Relaxed surfaces of CuIn5Se4S4 (F-43m)

Miller indices refer to the conventional cell with roughly a = 11.0 Å. A slab's termination, or an adsorbate's site, needn't be the most stable one. Unless it was free, the lattice is the bulk crystal's, which may come from another functional.

A (100) slab (4 Cu, 20 In, 16 S and 16 Se atoms), relaxed in r2SCAN with the first 26 atoms held:
56
Lattice="7.7972 0 0 0 15.5943 0 0 0 25.3668" pbc="T T F"
In 0 2.097 11.201
In 0 5.7 11.201
In 0 9.894 11.201
In 0 13.497 11.201
S 1.898 3.899 11.269
S 5.899 3.899 11.269
S 1.898 11.696 11.269
S 5.899 11.696 11.269
Se 1.801 0 11.41
Se 5.996 0 11.41
Se 1.801 7.797 11.41
Se 5.996 7.797 11.41
Cu 3.899 3.899 12.683
Cu 3.899 11.696 12.683
Se 0 1.801 13.957
Se 0 5.996 13.957
Se 0 9.598 13.957
Se 0 13.793 13.957
S 3.899 1.898 14.098
S 3.899 5.899 14.098
S 3.899 9.695 14.098
S 3.899 13.697 14.098
In 2.097 0 14.166
In 5.7 0 14.166
In 2.097 7.797 14.166
In 5.7 7.797 14.166
Se 3.899 2.089 8.115
Se 3.899 5.754 8.103
Se 3.899 9.84 8.103
Se 3.899 13.505 8.115
Cu 0 0 8.411
S 0 2.119 8.569
S 0 5.546 8.582
S 0 10.049 8.582
S 0 13.475 8.569
In 1.996 3.935 8.769
In 5.801 3.935 8.769
In 1.996 11.659 8.769
In 5.801 11.659 8.769
In 3.899 0 9.756
In 3.899 7.797 9.779
In 0 3.926 15.602
In 0 11.669 15.602
In 3.899 2.111 16.581
In 3.899 5.936 16.611
In 3.899 9.658 16.611
In 3.899 13.483 16.581
S 2.174 0 16.799
S 5.623 0 16.799
S 2.12 7.797 16.765
S 5.677 7.797 16.765
Cu 0 0 16.942
Se 2.064 3.936 17.26
Se 5.733 3.936 17.26
Se 2.064 11.659 17.26
Se 5.733 11.659 17.26

A (110) slab (3 Cu, 15 In, 12 S and 12 Se atoms), relaxed in r2SCAN:
42
Lattice="7.7972 0 0 0 11.0268 0 0 0 26.3324" pbc="T T F"
Se 0 6.731 6.969
S 0 1.891 7.473
In 0 4.392 7.896
Se 2.153 9.809 8.974
Se 5.644 9.809 8.974
In 0 8.299 9.054
In 1.655 1.351 9.424
In 6.142 1.351 9.424
S 2.002 3.978 9.469
S 5.796 3.978 9.469
Cu 3.899 5.063 10.08
Se 3.899 1.252 11.011
In 0 4.02 11.215
In 3.899 9.549 11.171
S 0 1.373 11.348
Se 0 6.825 11.288
S 3.899 6.944 11.327
In 3.899 2.685 13.166
Se 1.864 4.283 13.166
Se 5.933 4.283 13.166
In 2.031 7.108 13.166
In 5.766 7.108 13.166
S 2.068 9.654 13.166
S 5.729 9.654 13.166
Cu 0 10.789 13.166
S 0 1.373 14.985
Se 0 6.825 15.044
S 3.899 6.944 15.005
In 0 4.02 15.117
In 3.899 9.549 15.161
Se 3.899 1.252 15.321
Cu 3.899 5.063 16.253
In 1.655 1.351 16.908
In 6.142 1.351 16.908
S 2.002 3.978 16.864
S 5.796 3.978 16.864
In 0 8.299 17.278
Se 2.153 9.809 17.358
Se 5.644 9.809 17.358
In 0 4.392 18.437
S 0 1.891 18.859
Se 0 6.731 19.364

A (100) slab (2 Cu, 10 In, 8 S and 8 Se atoms), relaxed in r2SCAN with the first 14 atoms held:
28
Lattice="7.7972 0 0 0 7.7972 0 0 0 24.0934" pbc="T T F"
In 0 3.899 9.927
In 2.097 0 11.201
In 5.7 0 11.201
S 3.899 1.898 11.269
S 3.899 5.899 11.269
Se 0 1.801 11.41
Se 0 5.996 11.41
Cu 3.899 3.899 12.683
Se 1.801 0 13.957
Se 5.996 0 13.957
S 1.898 3.899 14.098
S 5.899 3.899 14.098
In 0 2.097 14.166
In 0 5.7 14.166
Se 2.023 3.899 8.14
Se 5.774 3.899 8.14
Cu 0 0 8.417
S 2.172 0 8.546
S 5.625 0 8.546
In 3.899 2.07 8.792
In 3.899 5.727 8.792
In 3.899 0 15.667
In 1.901 3.899 16.623
In 5.896 3.899 16.623
S 0 2.131 16.742
S 0 5.666 16.742
Se 3.899 2.099 17.234
Se 3.899 5.698 17.234

A (210) slab (5 Cu, 25 In, 20 S and 20 Se atoms), relaxed in r2SCAN with the first 29 atoms held:
70
Lattice="11.0268 0 0 -5.5134 12.3284 0 0 0 28.1826" pbc="T T F"
In 2.757 1.233 11.626
Se -1.273 5.501 12.101
S 1.415 11.761 12.226
In 4.031 11.852 12.195
S 4.099 5.564 12.291
Se -4.24 11.571 12.289
In 1.483 5.594 12.382
Cu 0 9.863 12.858
In 6.996 1.803 13.335
S 9.612 1.833 13.426
Se 6.787 8.154 13.428
In 4.031 7.873 13.522
S 1.415 7.964 13.491
Se 4.24 1.896 13.616
In -2.757 6.164 14.091
Se 4.24 10.432 14.567
S 1.415 4.364 14.691
In 4.031 4.455 14.661
Se 6.787 4.174 14.755
In -4.031 10.526 14.848
S -1.415 10.495 14.757
Cu 0 2.466 15.324
In 1.483 6.734 15.801
Se 6.787 0.757 15.894
S 4.099 6.764 15.892
In 4.031 0.476 15.987
S 1.415 0.567 15.957
Se -1.273 6.828 16.081
In 2.757 11.096 16.557
Se 4.304 7.894 6.965
S -1.843 8.222 7.499
In 6.664 8.135 7.837
Se 1.247 10.739 8.168
S -4.035 10.518 8.697
In -1.339 10.458 8.823
In 2.727 8.63 8.926
Cu 5.387 11.837 9.126
Se 4.17 0.779 9.384
Se 1.245 6.564 9.613
S 9.358 0.793 9.802
In -1.3 7.172 9.839
In 6.75 0.478 9.961
S 7.097 6.741 9.956
Se 1.304 3.249 10.749
S 7.062 3.027 10.987
In -4.048 9.189 10.979
Cu 6.005 5.058 11.09
Se 4.19 9.299 11.056
S -1.4 9.359 11.115
In -1.305 2.946 11.215
S 9.625 2.979 17.04
In -1.356 9.447 17.026
Se 4.19 3.041 17.076
Cu 6.035 7.21 17.072
S -3.991 9.238 17.123
In 6.972 3.098 17.259
Se 1.289 9.077 17.381
S 7.097 5.546 18.213
In -4.182 11.871 18.248
S -1.643 11.616 18.324
In -1.3 5.141 18.358
Se 1.26 5.752 18.517
Se 4.239 11.521 18.729
In 2.737 3.677 19.254
S 7.021 1.745 19.419
In 9.602 1.87 19.355
Se 1.191 1.624 20.003
In 6.721 4.074 20.348
S -1.797 4.18 20.702
Se 4.342 4.427 21.168

A (310) slab (6 Cu, 30 In, 24 S and 24 Se atoms), relaxed in r2SCAN with the first 34 atoms held:
84
Lattice="11.0268 0 0 0 17.435 0 0 0 26.8098" pbc="T T F"
Se 1.273 3.62 11.595
S 1.415 12.251 11.638
In 4.031 12.336 11.595
S 6.928 3.441 11.684
In 9.544 3.355 11.727
Se 6.787 12.072 11.728
Se 9.753 6.036 12.4
In 1.483 14.754 12.401
In 2.757 1.743 12.533
Cu 0 10.461 12.533
S 4.099 14.797 12.487
S 4.099 6.125 12.579
In 1.483 6.168 12.665
Se 9.753 14.886 12.666
In 9.544 0.132 13.339
Se 6.787 8.85 13.339
S 6.928 0.046 13.382
S 1.415 8.671 13.428
In 4.031 8.585 13.471
Se 1.273 17.302 13.471
In 6.996 2.549 14.145
Se 4.24 11.266 14.144
S 9.612 2.592 14.23
In 8.27 6.974 14.277
S 9.612 11.356 14.323
Cu 5.513 15.691 14.277
Se 4.24 2.682 14.409
In 6.996 11.399 14.409
S 1.415 5.277 15.125
In 4.031 5.363 15.082
Se 1.273 14.081 15.082
Se 6.787 5.098 15.215
In 9.544 13.816 15.214
S 6.928 13.902 15.171
Se 4.293 7.676 6.966
S 9.16 8.099 7.461
In 6.642 8.066 7.806
Se 1.229 10.648 7.753
S 6.95 10.551 8.328
In 9.65 10.481 8.444
Cu 5.37 11.952 8.61
Se 9.689 13.189 8.582
In 2.72 8.663 8.813
S 3.836 13.351 9.068
In 1.247 12.902 9.241
Se 6.769 15.902 9.521
Se 1.235 6.72 9.781
In 9.726 7.384 9.949
S 1.472 15.559 9.895
S 7.093 6.968 10.091
In 4.15 15.732 10.18
Cu 10.961 17.036 10.206
Se 4.148 0.974 10.364
In 8.251 14.018 10.672
S 9.39 0.974 10.751
In 6.966 9.534 10.775
Se 4.171 9.653 10.813
S 9.618 9.738 10.87
In 6.733 0.755 11.005
Cu 5.976 5.508 11.454
Cu 0.503 3.205 15.348
In 1.286 7.988 15.84
S 4.104 16.442 15.897
Se 9.695 16.527 15.916
S 3.852 7.728 15.961
In 1.448 16.568 16.112
In 2.743 12.138 16.22
Se 9.695 7.804 16.355
S 1.594 1.718 16.685
In 9.581 10.584 16.721
In 4.219 1.323 16.909
S 7.015 10.593 16.854
Se 6.775 1.964 16.953
Se 1.222 10.27 17.293
In 6.928 13.119 17.566
S 9.498 12.994 17.669
In 8.252 0.002 17.995
Se 4.26 12.944 18.193
In 4.107 15.66 18.345
S 1.514 15.569 18.444
In 1.216 0.571 19.016
Se 6.728 15.49 18.993
S 3.727 0.717 19.358
Se 9.861 1.055 19.762
